Relaxed surfaces of NiAu13Cu2 (I4/mmm)

Miller indices refer to the conventional cell with roughly a = 8.1 Å, c = 8.1 Å. A slab's termination, or an adsorbate's site, needn't be the most stable one. Unless it was free, the lattice is the bulk crystal's, which may come from another functional.

A (111) slab with CO2H added as an adsorbate (52 Au, 1 C, 8 Cu, 1 H, 4 Ni and 2 O atoms), relaxed in RPBE with the first 32 atoms held:
68
Lattice="11.5307 0 0 5.7654 10.1559 0 0 0 21.425" pbc="T T F"
Au 1.487 0.901 5.849
Au 10.043 0.901 5.849
Au 2.95 3.441 5.844
Au 8.58 3.441 5.844
Au 11.531 3.451 5.801
Au 4.336 5.986 5.808
Au 7.195 5.986 5.808
Au 5.765 8.532 5.815
Au 4.328 0.955 5.866
Au 7.203 0.955 5.866
Au 10.087 6.06 5.876
Au 12.974 6.06 5.876
Au 11.531 8.525 5.904
Ni 5.765 3.457 6.114
Cu 8.623 8.548 6.061
Cu 14.438 8.548 6.061
Cu 2.886 1.823 8.26
Au 5.765 1.819 8.265
Cu 8.645 1.823 8.26
Au 11.531 1.794 8.31
Au 4.291 4.318 8.274
Au 7.24 4.318 8.274
Au 10.087 4.359 8.294
Au 12.974 4.359 8.294
Au 5.765 6.883 8.265
Au 8.703 6.87 8.29
Ni 11.531 6.879 8.263
Au 14.358 6.87 8.29
Au 10.079 9.419 8.257
Au 12.983 9.419 8.257
Au 7.206 9.481 8.291
Au 15.856 9.481 8.291
Au 2.827 0.18 10.619
Au 8.7 0.178 10.618
Ni 11.521 0.167 10.637
Au 10.066 2.687 10.623
Au 12.988 2.682 10.617
Cu 8.636 5.206 10.645
Au 11.53 5.238 10.612
Cu 14.427 5.21 10.65
Au 10.089 7.707 10.621
Au 12.965 7.708 10.62
Au 7.208 7.779 10.642
Au 5.766 0.163 10.65
Au 4.323 2.734 10.698
Au 7.212 2.739 10.692
Au 5.762 5.197 10.683
Au 15.84 7.766 10.655
Cu 8.66 8.625 12.836
Cu 14.386 8.633 12.839
Au 1.416 0.975 13.016
Au 10.083 0.973 13.026
Au 2.919 3.603 13.046
Au 7.225 6.125 13.031
Au 5.754 8.672 12.997
Au 4.294 0.95 13.074
Au 7.203 0.991 13.087
Au 8.574 3.59 13.093
Au 11.514 3.574 13.094
Au 4.317 6.098 13.059
Au 10.051 6.12 13.055
Au 13.011 6.13 13.062
Au 11.537 8.628 13.095
Ni 5.782 3.682 13.194
C 5.698 3.502 15.095
H 6.564 5.176 15.297
O 5.185 2.515 15.585
O 6.202 4.481 15.889

A (111) slab with CO2H added as an adsorbate (52 Au, 1 C, 8 Cu, 1 H, 4 Ni and 2 O atoms), relaxed in RPBE with the first 32 atoms held:
68
Lattice="11.5307 0 0 5.7654 10.1559 0 0 0 21.425" pbc="T T F"
Au 1.487 0.901 5.849
Au 10.043 0.901 5.849
Au 2.95 3.441 5.844
Au 8.58 3.441 5.844
Au 11.531 3.451 5.801
Au 4.336 5.986 5.808
Au 7.195 5.986 5.808
Au 5.765 8.532 5.815
Au 4.328 0.955 5.866
Au 7.203 0.955 5.866
Au 10.087 6.06 5.876
Au 12.974 6.06 5.876
Au 11.531 8.525 5.904
Ni 5.765 3.457 6.114
Cu 8.623 8.548 6.061
Cu 14.438 8.548 6.061
Cu 2.886 1.823 8.26
Au 5.765 1.819 8.265
Cu 8.645 1.823 8.26
Au 11.531 1.794 8.31
Au 4.291 4.318 8.274
Au 7.24 4.318 8.274
Au 10.087 4.359 8.294
Au 12.974 4.359 8.294
Au 5.765 6.883 8.265
Au 8.703 6.87 8.29
Ni 11.531 6.879 8.263
Au 14.358 6.87 8.29
Au 10.079 9.419 8.257
Au 12.983 9.419 8.257
Au 7.206 9.481 8.291
Au 15.856 9.481 8.291
Au 2.846 0.19 10.62
Au 8.726 0.171 10.617
Ni 11.527 0.176 10.634
Au 10.076 2.687 10.608
Au 12.984 2.681 10.59
Cu 8.645 5.218 10.636
Cu 14.432 5.229 10.636
Au 11.528 5.255 10.603
Au 10.081 7.727 10.629
Au 12.952 7.732 10.616
Au 7.181 7.821 10.618
Au 5.784 0.17 10.65
Au 4.327 2.745 10.675
Au 7.219 2.751 10.691
Au 5.759 5.217 10.738
Au 15.806 7.682 10.769
Cu 8.71 8.695 12.844
Cu 14.366 8.71 12.853
Au 1.472 1.044 13.032
Au 10.109 1.015 13.029
Ni 5.851 3.49 12.959
Au 2.874 3.64 12.958
Au 7.366 6.208 12.956
Au 13.042 6.181 13.032
Au 5.845 8.773 12.99
Au 4.348 1.042 13.092
Au 7.236 1.033 13.115
Au 8.642 3.635 13.055
Au 11.531 3.611 13.108
Au 10.142 6.169 13.088
Au 11.546 8.688 13.12
Au 4.385 6.27 13.256
O 5.507 4.096 14.896
C 4.924 5.201 14.971
O 4.642 5.712 16.183
H 4.967 5.07 16.857

A (111) slab (52 Au, 8 Cu and 4 Ni atoms), relaxed in RPBE with the first 32 atoms held:
64
Lattice="11.5307 0 0 5.7654 10.1559 0 0 0 21.425" pbc="T T F"
Au 1.487 0.901 5.849
Au 10.043 0.901 5.849
Au 2.95 3.441 5.844
Au 8.58 3.441 5.844
Au 11.531 3.451 5.801
Au 4.336 5.986 5.808
Au 7.195 5.986 5.808
Au 5.765 8.532 5.815
Au 4.328 0.955 5.866
Au 7.203 0.955 5.866
Au 10.087 6.06 5.876
Au 12.974 6.06 5.876
Au 11.531 8.525 5.904
Ni 5.765 3.457 6.114
Cu 8.623 8.548 6.061
Cu 14.438 8.548 6.061
Cu 2.886 1.823 8.26
Au 5.765 1.819 8.265
Cu 8.645 1.823 8.26
Au 11.531 1.794 8.31
Au 4.291 4.318 8.274
Au 7.24 4.318 8.274
Au 10.087 4.359 8.294
Au 12.974 4.359 8.294
Au 5.765 6.883 8.265
Au 8.703 6.87 8.29
Ni 11.531 6.879 8.263
Au 14.358 6.87 8.29
Au 10.079 9.419 8.257
Au 12.983 9.419 8.257
Au 7.206 9.481 8.291
Au 15.856 9.481 8.291
Au 2.829 0.169 10.634
Au 8.699 0.169 10.633
Au 4.291 2.721 10.648
Au 7.239 2.721 10.647
Au 10.084 2.678 10.629
Au 12.976 2.677 10.629
Au 11.53 5.24 10.619
Au 10.092 7.713 10.631
Au 12.966 7.713 10.63
Au 5.764 0.156 10.658
Ni 11.529 0.159 10.658
Au 5.765 5.222 10.652
Cu 8.647 5.214 10.655
Cu 14.413 5.214 10.656
Au 7.216 7.778 10.665
Au 15.841 7.777 10.664
Ni 5.764 3.577 12.799
Cu 8.673 8.638 12.852
Cu 14.383 8.637 12.852
Au 1.437 0.965 13.038
Au 10.086 0.967 13.038
Au 5.761 8.654 13.018
Au 4.335 1.045 13.118
Au 7.189 1.048 13.119
Au 2.948 3.588 13.071
Au 8.578 3.588 13.071
Au 11.528 3.577 13.113
Au 4.327 6.069 13.053
Au 7.199 6.07 13.055
Au 10.038 6.129 13.065
Au 13.018 6.129 13.065
Au 11.529 8.657 13.112

A (111) slab with CO2H added as an adsorbate (52 Au, 1 C, 8 Cu, 1 H, 4 Ni and 2 O atoms), relaxed in RPBE with the first 32 atoms held:
68
Lattice="11.5307 0 0 5.7654 10.1559 0 0 0 21.425" pbc="T T F"
Au 1.487 0.901 5.849
Au 10.043 0.901 5.849
Au 2.95 3.441 5.844
Au 8.58 3.441 5.844
Au 11.531 3.451 5.801
Au 4.336 5.986 5.808
Au 7.195 5.986 5.808
Au 5.765 8.532 5.815
Au 4.328 0.955 5.866
Au 7.203 0.955 5.866
Au 10.087 6.06 5.876
Au 12.974 6.06 5.876
Au 11.531 8.525 5.904
Ni 5.765 3.457 6.114
Cu 8.623 8.548 6.061
Cu 14.438 8.548 6.061
Cu 2.886 1.823 8.26
Au 5.765 1.819 8.265
Cu 8.645 1.823 8.26
Au 11.531 1.794 8.31
Au 4.291 4.318 8.274
Au 7.24 4.318 8.274
Au 10.087 4.359 8.294
Au 12.974 4.359 8.294
Au 5.765 6.883 8.265
Au 8.703 6.87 8.29
Ni 11.531 6.879 8.263
Au 14.358 6.87 8.29
Au 10.079 9.419 8.257
Au 12.983 9.419 8.257
Au 7.206 9.481 8.291
Au 15.856 9.481 8.291
Au 8.69 0.18 10.605
Ni 11.531 0.159 10.63
Au 10.062 2.681 10.612
Au 12.975 2.669 10.602
Au 11.521 5.239 10.613
Cu 14.419 5.228 10.626
Au 10.082 7.702 10.623
Au 12.959 7.71 10.615
Au 7.2 7.778 10.642
Au 15.84 7.783 10.643
Au 2.843 0.17 10.661
Au 5.743 0.165 10.665
Au 4.306 2.729 10.686
Au 7.201 2.741 10.69
Au 5.751 5.195 10.717
Cu 8.623 5.217 10.655
Cu 8.647 8.607 12.844
Cu 14.379 8.641 12.842
Au 1.381 0.989 13
Au 10.076 0.973 13.022
Ni 5.72 3.62 13.023
Au 8.589 3.612 13.046
Au 2.857 3.666 12.975
Au 4.277 6.151 13.045
Au 5.753 8.671 13.004
Au 4.296 1.003 13.105
Au 7.232 0.97 13.059
Au 11.493 3.589 13.1
Au 7.207 6.126 13.051
Au 10.032 6.136 13.078
Au 12.973 6.16 13.076
Au 11.515 8.63 13.082
O 5.669 3.478 14.958
O 4.47 1.567 15.414
C 5.118 2.604 15.714
H 5.242 2.811 16.798

A (111) slab with CO2H added as an adsorbate (52 Au, 1 C, 8 Cu, 1 H, 4 Ni and 2 O atoms), relaxed in RPBE with the first 32 atoms held:
68
Lattice="11.5307 0 0 5.7654 10.1559 0 0 0 21.425" pbc="T T F"
Au 1.487 0.901 5.849
Au 10.043 0.901 5.849
Au 2.95 3.441 5.844
Au 8.58 3.441 5.844
Au 11.531 3.451 5.801
Au 4.336 5.986 5.808
Au 7.195 5.986 5.808
Au 5.765 8.532 5.815
Au 4.328 0.955 5.866
Au 7.203 0.955 5.866
Au 10.087 6.06 5.876
Au 12.974 6.06 5.876
Au 11.531 8.525 5.904
Ni 5.765 3.457 6.114
Cu 8.623 8.548 6.061
Cu 14.438 8.548 6.061
Cu 2.886 1.823 8.26
Au 5.765 1.819 8.265
Cu 8.645 1.823 8.26
Au 11.531 1.794 8.31
Au 4.291 4.318 8.274
Au 7.24 4.318 8.274
Au 10.087 4.359 8.294
Au 12.974 4.359 8.294
Au 5.765 6.883 8.265
Au 8.703 6.87 8.29
Ni 11.531 6.879 8.263
Au 14.358 6.87 8.29
Au 10.079 9.419 8.257
Au 12.983 9.419 8.257
Au 7.206 9.481 8.291
Au 15.856 9.481 8.291
Au 2.825 0.165 10.629
Au 4.292 2.714 10.632
Au 7.251 2.705 10.613
Au 10.083 2.656 10.61
Au 12.976 2.669 10.624
Au 5.784 5.21 10.637
Cu 8.652 5.21 10.632
Au 11.524 5.246 10.587
Cu 14.434 5.206 10.632
Au 7.227 7.759 10.64
Au 5.77 0.13 10.678
Au 8.701 0.121 10.686
Ni 11.529 0.14 10.66
Au 10.12 7.733 10.654
Au 12.998 7.724 10.676
Au 15.838 7.773 10.719
Ni 5.779 3.557 12.784
Cu 8.656 8.622 12.843
Au 10.131 0.978 13.009
Au 4.361 5.983 13.029
Au 13.04 5.985 12.962
Au 7.213 6.061 13.045
Au 10.039 6.065 13.014
Cu 14.415 8.575 13.042
Au 5.833 8.653 13.001
Au 1.466 0.962 13.055
Au 4.334 1.041 13.099
Au 7.175 1.126 13.065
Au 2.965 3.522 13.093
Au 11.53 3.53 13.115
Au 8.59 3.585 13.06
Au 11.491 8.636 13.115
O 14.288 8.601 15.036
O 12.021 8.503 15.404
C 13.234 8.549 15.752
H 13.42 8.543 16.847
